Relaxed crystal structures

Pd3PtAl3Si (R3), relaxed in r2SCAN:
{"group": "R3", "cell": {"a": 6.916, "c": 8.262}, "sites": [["Pd", "9b", 0.0374, 0.2638, 0], ["Pt", "3a", 0, 0, 0.5227], ["Al", "9b", 0.1089, 0.7077, 0.4279], ["Si", "3a", 0, 0, 0.2227]]}

LiMgPtAl (F-43m), relaxed in PBEsol:
{"group": "F-43m", "cell": {"a": 6.186}, "sites": [["Li", "4a", 0, 0, 0], ["Mg", "4c", 0.25, 0.25, 0.25], ["Pt", "4b", 0.5, 0.5, 0.5], ["Al", "4d", 0.75, 0.75, 0.75]]}

LiMgPt2Al2 (P-3m1), relaxed in r2SCAN:
{"group": "P-3m1", "cell": {"a": 4.36, "c": 5.287}, "sites": [["Li", "1a", 0, 0, 0], ["Mg", "1b", 0, 0, 0.5], ["Pt", "2d", "1/3", "2/3", 0.3097], ["Al", "2d", "1/3", "2/3", 0.8261]]}

Os3PtAl4 (Pmmm), relaxed in r2SCAN:
{"group": "Pmmm", "cell": {"a": 3.041, "b": 4.226, "c": 8.465}, "sites": [["Os", "1a", 0, 0, 0], ["Os", "2r", 0, 0.5, 0.2541], ["Pt", "1c", 0, 0, 0.5], ["Al", "1f", 0.5, 0.5, 0], ["Al", "1h", 0.5, 0.5, 0.5], ["Al", "2s", 0.5, 0, 0.2426]]}

Os3PtAl4 (P4/mmm), relaxed in r2SCAN:
{"group": "P4/mmm", "cell": {"a": 3.025, "c": 11.932}, "sites": [["Pt", "1a", 0, 0, 0], ["Os", "2g", 0, 0, 0.2503], ["Os", "1b", 0, 0, 0.5], ["Al", "2h", 0.5, 0.5, 0.1337], ["Al", "2h", 0.5, 0.5, 0.3758]]}
